Relaxed surfaces of LaBaPd2 (P21/m)

Miller indices refer to the conventional cell with roughly a = 6.1 Å, b = 4.7 Å, c = 16.9 Å, beta = 109.5°. A slab's termination, or an adsorbate's site, needn't be the most stable one. Unless it was free, the lattice is the bulk crystal's, which may come from another functional.

A (100) slab (8 Ba, 8 La and 16 Pd atoms), relaxed in r2SCAN:
32
Lattice="4.668 0 0 0 16.7543 0 0 0 24.6988" pbc="T T F"
Ba 1.167 5.155 7.711
Ba 1.167 9.556 7.733
La 1.167 0.921 8.061
La 1.167 13.793 8.058
Pd 3.501 7.352 8.592
Pd 3.501 2.71 8.67
Pd 3.501 12.008 8.68
Pd 3.501 15.727 8.697
Pd 1.167 7.352 10.181
Pd 1.167 11.944 10.338
Pd 1.167 2.782 10.439
Pd 1.167 15.729 10.503
Ba 3.501 5.132 10.975
Ba 3.501 9.515 11.025
La 3.501 0.952 11.06
La 3.501 13.785 11.092
La 1.167 2.97 13.607
La 1.167 15.802 13.639
Ba 1.167 7.239 13.674
Ba 1.167 11.622 13.724
Pd 3.501 1.025 14.196
Pd 3.501 13.973 14.26
Pd 3.501 4.81 14.361
Pd 3.501 9.402 14.518
Pd 1.167 1.027 16.002
Pd 1.167 4.746 16.019
Pd 1.167 14.044 16.029
Pd 1.167 9.402 16.107
La 3.501 2.961 16.641
La 3.501 15.834 16.638
Ba 3.501 7.198 16.966
Ba 3.501 11.599 16.987

A (11-4) slab (16 Ba, 16 La and 32 Pd atoms), relaxed in r2SCAN:
64
Lattice="7.6738 0 0 -0.4365 19.4989 0 0 0 26.357" pbc="T T F"
Ba 3.497 12.731 8.086
Ba 7.431 7.668 8.171
Pd 4.905 9.743 8.298
Pd 1.047 15.107 8.364
La 7.229 17.524 8.432
La 3.706 2.637 8.638
Pd 1.232 4.437 8.573
Pd 5.292 0.007 8.722
Ba 7.379 11.855 8.839
Ba 3.652 6.772 8.897
Pd 2.195 9.742 9.078
Pd 5.832 15.043 9.077
La 3.41 16.836 9.114
La 7.572 1.891 9.235
Pd 6.075 4.461 9.396
Pd 1.834 19.429 9.408
Pd 2.116 11.951 10.974
Pd 5.856 17.238 11.013
Pd 2.384 2.27 11.234
Pd 6.107 6.762 11.233
Ba 4.631 9.873 11.289
La 0.864 4.919 11.362
Ba 0.619 14.886 11.386
La 4.723 0.278 11.515
Ba 0.895 9.022 11.937
Ba 4.551 14.02 11.969
Pd 3.039 17.14 12.046
La 0.53 18.934 12.042
La 4.817 4.186 12.074
Pd 7.121 11.977 12.099
Pd 7.217 2.148 12.204
Pd 3.359 6.765 12.206
Pd 7.286 4.366 14.153
Pd 3.033 19.248 14.152
La 2.012 2.328 14.284
La 5.862 7.08 14.315
Pd 3.354 8.873 14.311
Pd 6.945 14.036 14.258
Ba 1.841 11.993 14.389
Ba 5.498 16.991 14.42
La 2.106 6.236 14.842
La 5.965 1.595 14.995
Ba 5.773 11.127 14.971
Pd 4.446 4.245 15.124
Ba 1.762 16.14 15.068
Pd 0.285 19.251 15.124
Pd 0.536 8.775 15.344
Pd 4.277 14.062 15.383
Pd 4.559 6.584 16.949
Pd 0.754 2.053 16.961
La 6.931 4.623 17.122
La 2.982 9.177 17.243
Pd 0.561 10.97 17.28
Pd 4.198 16.271 17.279
Ba 6.688 14.158 17.518
Ba 2.741 19.241 17.46
Pd 1.537 6.507 17.636
La 3.123 3.877 17.719
Pd 5.597 2.077 17.784
La 6.837 8.489 17.925
Pd 5.345 10.906 17.993
Pd 1.487 16.27 18.059
Ba 6.636 18.345 18.186
Ba 2.896 13.282 18.271

A (001) slab (4 Ba, 4 La and 8 Pd atoms), relaxed in r2SCAN with the first 7 atoms held:
16
Lattice="4.668 0 0 0 6.0908 0 0 0 30.4722" pbc="T T F"
Ba 3.501 0.47 12.075
Pd 3.501 3.523 13.515
Pd 1.167 5.272 14.117
La 1.167 2.246 15.001
La 3.501 5.164 15.999
Pd 3.501 2.119 16.997
Pd 1.167 3.971 17.65
Ba 3.501 1.842 8.006
Pd 3.501 4.985 9.325
Pd 1.167 0.533 9.635
Ba 1.167 3.615 10.939
La 1.167 0.927 18.648
La 3.501 3.849 19.694
Pd 3.501 0.762 20.605
Pd 1.167 2.58 21.039
Ba 1.167 5.76 22.501

A (012) slab (12 Ba, 12 La and 24 Pd atoms), relaxed in r2SCAN:
48
Lattice="6.0908 0 0 0.5144 18.3512 0 0 0 29.1097" pbc="T T F"
Pd 5.97 0.442 8.656
Ba 0.977 14.683 8.665
La 3.22 18.134 8.677
Pd 4.053 15.613 9.684
Pd 1.088 11.422 9.815
Pd 4.012 1.942 10.087
Ba 4.167 12.243 10.112
La 1.033 2.81 10.341
Ba 2.38 8.496 10.474
La 5.84 17.744 11.188
Pd 5.526 9.516 11.294
Pd 2.175 0.33 11.622
Pd 2.453 5.024 11.704
Pd 5.887 14.844 11.775
Ba 5.525 6.329 12.209
La 2.792 15.668 12.335
Ba 1.038 11.965 12.794
La 3.853 2.663 12.922
Pd 0.746 3.367 13.231
Pd 4.115 13.198 13.473
Pd 1.072 8.79 13.596
Pd 4.507 18.059 13.866
Ba 4.189 9.832 14.225
La 0.908 0.615 14.365
La 5.697 15.362 14.744
Ba 2.417 6.145 14.885
Pd 2.613 16.269 15.244
Pd 5.533 7.187 15.514
Pd 2.49 2.779 15.637
Pd 5.859 12.61 15.879
La 2.752 13.314 16.188
Ba 5.567 4.012 16.315
La 3.813 0.308 16.774
Ba 1.08 9.647 16.901
Pd 0.718 1.132 17.334
Pd 4.153 10.952 17.406
Pd 4.43 15.646 17.487
Pd 1.079 6.46 17.816
La 1.279 16.583 17.921
Ba 4.225 7.481 18.636
La 5.573 13.167 18.769
Ba 2.438 3.733 18.998
Pd 2.593 14.034 19.023
Pd 5.517 4.554 19.294
Pd 2.552 0.363 19.426
Ba 5.628 1.293 20.445
La 3.899 16.193 20.432
Pd 0.635 15.534 20.454

A (014) slab (16 Ba, 16 La and 32 Pd atoms), relaxed in r2SCAN with the first 32 atoms held:
64
Lattice="6.0908 0 0 0.5144 24.4591 0 0 0 26.569" pbc="T T F"
Pd 2.567 15.823 10.915
Pd 1.056 22.216 11.244
Pd 3.971 10.011 11.273
La 3.845 13.081 11.288
Ba 2.468 19.263 11.367
Ba 0.47 1.064 11.539
La 5.164 7.162 11.52
Pd 5.272 4.165 11.59
La 0.927 10.655 12.034
Pd 0.819 13.653 11.964
Ba 5.621 16.753 12.015
Ba 4.137 23.013 12.186
La 2.246 4.736 12.265
Pd 2.119 7.807 12.281
Pd 5.549 20.06 12.309
Pd 3.523 1.994 12.639
Pd 2.567 12.26 13.93
Pd 3.971 6.447 14.288
La 3.845 9.518 14.304
Pd 1.056 18.653 14.26
Ba 2.468 15.7 14.383
La 5.164 3.599 14.535
Pd 5.272 0.601 14.605
Ba 0.985 21.96 14.554
La 0.927 7.091 15.049
Pd 0.819 10.089 14.979
Ba 5.621 13.19 15.03
Ba 4.137 19.45 15.202
La 2.246 1.173 15.281
Pd 2.119 4.243 15.296
Pd 5.549 16.497 15.325
Pd 4.038 22.89 15.654
Pd 2.582 19.048 8.289
Ba 2.429 22.951 8.273
Ba 0.471 4.732 8.437
La 3.865 16.572 8.401
Pd 0.547 1.383 8.521
Pd 3.984 13.499 8.513
La 5.135 10.688 8.573
Pd 5.237 7.787 8.715
Ba 5.6 20.242 8.945
Pd 0.684 17.063 9.03
La 0.876 14.132 9.052
Ba 3.633 2.134 9.158
La 2.207 8.296 9.308
Pd 2.045 11.294 9.333
Pd 5.507 23.6 9.332
Pd 3.508 5.572 9.65
Pd 2.583 8.682 16.919
Pd 4.046 2.96 17.236
Pd 1.098 15.113 17.237
La 3.884 5.958 17.261
Ba 2.458 12.119 17.411
La 5.215 0.122 17.517
Pd 5.921 21.65 17.539
Ba 1.005 18.471 17.624
Pd 0.853 6.467 17.854
La 0.955 3.566 17.996
Pd 5.544 12.871 18.048
Pd 2.107 0.755 18.056
Ba 5.619 9.522 18.132
La 2.741 22.141 18.167
Ba 4.176 15.762 18.296
Pd 4.023 19.665 18.28

A (011) slab (12 Ba, 12 La and 24 Pd atoms), relaxed in r2SCAN:
48
Lattice="6.0908 0 0 0.5144 16.4742 0 0 0 28.8089" pbc="T T F"
Ba 2.477 7.654 8.219
Pd 6.424 15.998 8.243
La 3.137 15.306 8.5
Pd 5.507 8.725 8.813
Ba 0.764 11.837 9.096
Pd 3.981 1.307 9.303
La 1.027 2.185 9.322
Pd 3.983 13.112 10.028
Pd 2.503 4.633 10.076
Ba 5.572 5.962 10.29
Pd 1.106 8.836 10.96
La 5.819 15.552 10.962
Pd 2.155 0.113 11.203
Ba 4.098 10.007 11.303
La 3.871 2.653 11.891
Pd 0.79 3.396 12.021
Pd 5.847 12.902 12.219
La 2.758 13.845 12.568
Ba 2.424 6.491 12.847
Pd 5.548 7.616 13.131
Pd 3.993 0.045 13.52
La 0.918 1.035 13.81
Ba 0.994 10.357 13.906
Pd 4.072 11.731 14.319
Pd 2.533 3.421 14.49
Ba 5.611 4.794 14.903
La 5.687 14.116 14.999
Pd 2.612 15.107 15.289
Pd 1.057 7.536 15.678
Ba 4.181 8.66 15.962
La 3.847 1.307 16.241
Pd 0.758 2.249 16.59
Pd 5.815 11.755 16.788
La 2.734 12.499 16.918
Ba 2.507 5.144 17.505
Pd 4.451 15.039 17.605
Pd 5.499 6.315 17.849
La 1.3 16.074 17.847
Ba 1.033 9.189 18.519
Pd 4.102 10.519 18.733
Pd 2.622 2.039 18.781
La 5.578 12.966 19.487
Pd 2.624 13.845 19.506
Ba 5.842 3.315 19.713
Pd 1.098 6.427 19.996
La 3.982 16.32 20.309
Ba 4.128 7.497 20.59
Pd 0.696 15.628 20.566

A (20-1) slab (16 Ba, 16 La and 32 Pd atoms), relaxed in r2SCAN with the first 28 atoms held:
64
Lattice="4.668 0 0 0 32.0009 0 0 0 29.3444" pbc="T T F"
Pd 1.167 24.082 12.121
Ba 1.167 6.868 12.351
Ba 3.501 21.739 12.423
Pd 3.501 4.318 12.659
Pd 1.167 28.647 12.92
Ba 1.167 11.225 13.155
Ba 3.501 26.096 13.228
Pd 3.501 8.883 13.458
Pd 1.167 0.306 13.755
La 1.167 15.321 13.914
La 3.501 30.316 13.946
Pd 3.501 13.445 14.105
Pd 1.167 4 14.481
La 1.167 19.131 14.64
La 3.501 2.124 14.672
Pd 3.501 17.14 14.83
Pd 1.167 8.563 15.128
Ba 3.501 6.221 15.43
Ba 1.167 23.351 15.358
Pd 3.501 20.8 15.666
Pd 1.167 13.128 15.927
Ba 3.501 10.577 16.235
Ba 1.167 27.707 16.162
Pd 3.501 25.365 16.465
Pd 1.167 16.788 16.762
La 1.167 31.803 16.921
La 3.501 14.797 16.953
Pd 3.501 29.927 17.112
La 1.167 14.549 8.016
Pd 3.501 12.905 8.464
La 1.167 18.293 8.742
Pd 3.501 16.276 9
Ba 1.167 22.454 9.227
Pd 3.501 19.915 9.673
Ba 3.501 10.03 9.785
Pd 1.167 12.269 10.001
Ba 1.167 26.72 10.013
Pd 3.501 24.404 10.513
Pd 1.167 15.968 10.806
La 1.167 30.859 10.981
La 3.501 13.968 11.092
Pd 3.501 28.982 11.289
Pd 1.167 19.619 11.448
La 1.167 2.677 11.73
La 3.501 17.73 11.716
Pd 3.501 0.649 11.954
Pd 1.167 20.475 17.289
La 1.167 3.588 17.604
La 3.501 18.586 17.628
Pd 3.501 1.587 17.839
Pd 1.167 25.066 18.076
Ba 1.167 7.732 18.31
Ba 3.501 22.75 18.576
Pd 3.501 5.226 18.677
Pd 1.167 29.602 18.899
Ba 3.501 27.041 19.349
Pd 3.501 9.774 19.477
Pd 1.167 1.24 19.635
Ba 1.167 11.913 19.633
La 3.501 31.223 19.857
Pd 1.167 4.878 20.283
La 3.501 3.021 20.6
Pd 1.167 9.122 20.906
Ba 3.501 7.174 21.625

A (101) slab (12 Ba, 12 La and 24 Pd atoms), relaxed in r2SCAN with the first 22 atoms held:
48
Lattice="4.668 0 0 0 19.6401 0 0 0 30.945" pbc="T T F"
La 3.501 0.515 12.14
Pd 1.167 18.118 12.162
Ba 1.167 7.281 12.8
Pd 3.501 9.579 12.858
Pd 1.167 14.483 13.101
La 3.501 16.438 13.246
La 1.167 3.202 14.1
Pd 3.501 5.157 14.245
Pd 1.167 10.062 14.488
Ba 3.501 12.359 14.546
Pd 3.501 1.522 15.184
La 1.167 19.125 15.205
Ba 3.501 8.12 15.833
Pd 1.167 5.712 16.009
Pd 3.501 17.547 16.236
Ba 1.167 15.138 16.413
La 3.501 4.133 17.04
Pd 1.167 2.096 17.062
Ba 1.167 10.899 17.699
Pd 3.501 13.197 17.757
Pd 1.167 18.102 18.001
La 3.501 0.416 18.145
Ba 1.167 3.46 7.743
Pd 3.501 5.431 8.219
Ba 3.501 8.274 9.258
La 1.167 19.207 9.277
Pd 3.501 1.44 9.353
Pd 1.167 6.245 9.612
La 1.167 15.53 10.355
Pd 3.501 17.553 10.406
Ba 3.501 4.376 10.999
Pd 1.167 2.024 11.062
Ba 1.167 11.473 11.465
Pd 3.501 14.048 11.495
La 1.167 6.902 18.926
Pd 3.501 8.877 19.121
Pd 1.167 13.647 19.314
Ba 3.501 15.976 19.465
La 1.167 3.253 19.948
Pd 3.501 5.279 20.017
Pd 1.167 9.32 20.727
Ba 3.501 11.906 20.86
Pd 3.501 1.652 21.04
Ba 1.167 19.167 21.563
Pd 1.167 5.786 21.78
La 3.501 7.819 21.845
Pd 1.167 2.451 22.631
La 3.501 4.156 22.901

A (201) slab (16 Ba, 16 La and 32 Pd atoms), relaxed in r2SCAN with the first 27 atoms held:
64
Lattice="4.668 0 0 0 35.9969 0 0 0 28.1814" pbc="T T F"
Pd 1.167 26.397 11.891
Pd 3.501 14.117 11.969
Ba 3.501 28.665 12.262
Ba 1.167 7.332 12.513
Pd 1.167 21.88 12.806
Pd 3.501 9.6 12.884
Ba 3.501 24.29 12.959
La 1.167 3.114 13.246
Pd 1.167 18.155 13.357
La 3.501 20.176 13.613
Pd 3.501 5.031 13.656
Pd 1.167 14.426 13.792
La 1.167 35.279 13.836
Pd 3.501 1.302 14.091
La 3.501 16.343 14.202
Ba 1.167 31.164 14.489
Pd 1.167 9.857 14.565
Pd 3.501 33.574 14.642
Ba 3.501 12.125 14.935
Ba 1.167 26.789 15.187
Pd 1.167 5.34 15.479
Ba 3.501 7.75 15.632
Pd 3.501 29.058 15.557
La 1.167 22.572 15.92
Pd 1.167 1.616 16.03
La 3.501 3.636 16.286
Pd 3.501 24.488 16.329
La 1.167 0.048 8.018
Pd 3.501 1.698 8.521
La 1.167 32.27 8.565
Pd 3.501 34.275 8.911
Ba 1.167 28.077 9.02
Pd 3.501 30.628 9.476
Ba 1.167 23.808 9.744
Ba 3.501 4.451 9.988
Pd 1.167 2.279 10.205
Pd 3.501 26.094 10.282
La 1.167 19.688 10.674
Pd 1.167 34.543 10.722
Pd 3.501 21.551 11.017
La 3.501 0.542 11.073
Pd 1.167 30.855 11.126
La 1.167 15.809 11.215
Pd 3.501 17.85 11.56
La 3.501 32.786 11.581
Ba 1.167 11.596 11.661
Pd 1.167 33.903 16.427
La 1.167 18.803 16.481
Pd 3.501 20.804 16.771
La 3.501 35.766 16.787
Ba 1.167 14.799 17.099
Pd 1.167 29.337 17.167
Pd 3.501 17.149 17.357
Ba 3.501 31.631 17.702
Pd 1.167 24.763 17.964
Pd 3.501 12.744 18.224
Ba 1.167 10.67 18.268
Ba 3.501 27.336 18.418
Pd 1.167 21.124 18.584
La 3.501 23.126 18.907
Pd 1.167 17.487 19.114
La 3.501 19.328 19.471
Pd 1.167 13.352 19.697
Ba 3.501 15.249 20.447

A (10-1) slab (8 Ba, 8 La and 16 Pd atoms), relaxed in r2SCAN with the first 12 atoms held:
32
Lattice="4.668 0 0 0 15.8074 0 0 0 28.0505" pbc="T T F"
Pd 3.501 3.692 12.335
Ba 1.167 6.254 12.518
La 3.501 13.361 12.457
Pd 1.167 15.352 12.648
La 3.501 1.156 13.893
Pd 3.501 8.021 13.988
Pd 1.167 3.034 14.063
Ba 1.167 10.378 14.136
Ba 3.501 5.033 15.418
Pd 3.501 12.377 15.491
Pd 1.167 7.39 15.566
La 1.167 14.255 15.66
Ba 1.167 10.597 7.843
Pd 3.501 8.55 8.197
Ba 3.501 5.568 8.938
Pd 1.167 7.644 9.478
Pd 3.501 12.613 9.589
La 1.167 14.502 9.63
Pd 3.501 0.219 10.946
Ba 3.501 9.429 11.007
La 1.167 2.271 11.129
Pd 1.167 11.959 11.098
Pd 3.501 15.798 16.879
La 1.167 1.987 16.965
Ba 3.501 9.137 17.092
Pd 1.167 11.737 17.171
Pd 3.501 3.443 18.348
La 3.501 13.108 18.444
Pd 1.167 15.141 18.602
Ba 1.167 5.597 18.972
Pd 1.167 2.53 19.742
La 3.501 0.836 19.887

A (013) slab (12 Ba, 12 La and 24 Pd atoms), relaxed in r2SCAN with the first 18 atoms held:
48
Lattice="6.0908 0 0 0.5144 21.112 0 0 0 26.4435" pbc="T T F"
Pd 5.786 17.938 11.393
Pd 2.119 0.53 11.557
Ba 0.985 14.862 11.785
Pd 1.056 11.547 11.966
La 2.76 18.6 11.98
Ba 2.468 8.642 12.51
Pd 2.567 5.172 12.553
Pd 4.038 15.94 12.741
Ba 4.137 12.47 12.785
La 3.845 2.512 13.314
Pd 5.549 9.565 13.328
Ba 5.621 6.25 13.509
Pd 4.486 20.582 13.737
Pd 0.819 3.174 13.901
La 0.927 0.217 14.399
La 5.678 17.799 14.389
Pd 5.786 14.842 14.886
Pd 2.634 18.545 15.05
Ba 0.936 18.241 8.214
La 2.569 0.64 8.618
Pd 5.766 1.229 8.743
Pd 1.068 14.843 8.762
Ba 2.416 11.904 8.928
Ba 4.15 15.634 9.238
Pd 3.962 19.061 9.318
Pd 2.583 8.028 9.468
La 3.829 5.594 9.883
Pd 5.518 12.686 9.86
Ba 5.593 9.293 9.968
Pd 3.849 2.621 10.339
Pd 0.687 6.183 10.494
La 0.834 3.288 10.885
La 5.742 20.838 11.015
Ba 1.048 11.73 15.321
Pd 1.071 8.441 15.449
La 2.678 15.523 15.359
Pd 2.565 2.059 16.029
Ba 2.465 5.54 16.029
Pd 4.126 12.92 16.107
Ba 4.202 9.246 16.479
Pd 5.542 6.328 16.57
La 4.375 20.521 16.736
Ba 5.613 3.062 17.116
Pd 4.512 17.537 17.135
Pd 1.326 21.109 17.242
La 5.498 14.854 17.746
La 1.417 18.228 17.811
Pd 2.382 15.541 18.113

A (11-3) slab (16 Ba, 16 La and 32 Pd atoms), relaxed in r2SCAN with the first 24 atoms held:
64
Lattice="7.6738 0 0 2.4031 17.5856 0 0 0 28.9833" pbc="T T F"
La 1.969 1.41 12.07
Pd 3.07 16.326 12.265
Pd 7.277 3.388 12.358
La 5.907 0.547 12.578
La 5.756 5.961 13.077
Pd 4.387 3.12 13.297
Pd 3.323 7.768 13.39
La 2.021 5.098 13.585
Ba 1.824 10.862 13.873
Pd 6.958 12.928 13.969
Pd 8.189 7.574 14.363
Ba 5.746 9.878 14.426
Pd 0.635 0.561 14.62
Ba 5.481 15.843 14.557
Pd 4.269 12.793 15.014
Ba 9.403 14.859 15.111
La 6.803 3.037 15.399
Pd 5.501 0.367 15.593
Pd 4.437 5.015 15.686
La 3.067 2.175 15.907
La 2.917 7.588 16.405
Pd 1.547 4.747 16.626
Pd 8.157 9.395 16.719
La 6.855 6.725 16.913
Ba 3.681 13.714 7.012
Pd 8.709 15.105 8.291
Ba 7.38 11.816 8.439
Pd 3.941 11.531 8.783
La 7.187 17.455 8.766
Pd 5.895 14.931 8.935
Pd 2.429 1.811 9.295
La 3.357 16.683 9.406
La 0.919 4.343 9.844
Pd 7.111 1.58 10.031
Pd 6.182 6.05 10.201
La 4.799 3.488 10.299
Ba 4.582 8.999 10.292
Pd 1.962 11.225 10.573
Pd 3.294 5.905 11.049
Ba 8.531 8.213 11.104
Ba 8.342 14.233 11.295
Pd 5.918 16.566 11.293
Ba 4.564 13.137 11.504
Pd 7.076 11.097 11.624
Pd 4.151 14.624 17.36
Ba 6.663 12.584 17.479
Pd 5.309 9.155 17.691
Ba 2.885 11.488 17.688
Pd 5.53 2.231 17.935
Ba 2.695 17.508 17.879
Pd 9.265 14.496 18.41
La 4.025 4.648 18.685
Ba 6.645 16.722 18.691
Pd 2.642 2.086 18.783
Pd 1.713 6.556 18.952
La 7.905 3.792 19.14
La 7.87 9.038 19.577
Pd 6.395 6.325 19.689
Pd 5.332 10.79 20.049
La 4.04 8.266 20.217
Pd 7.286 14.19 20.2
Ba 3.847 13.905 20.544
Pd 2.518 10.616 20.692
Ba 7.546 12.007 21.972
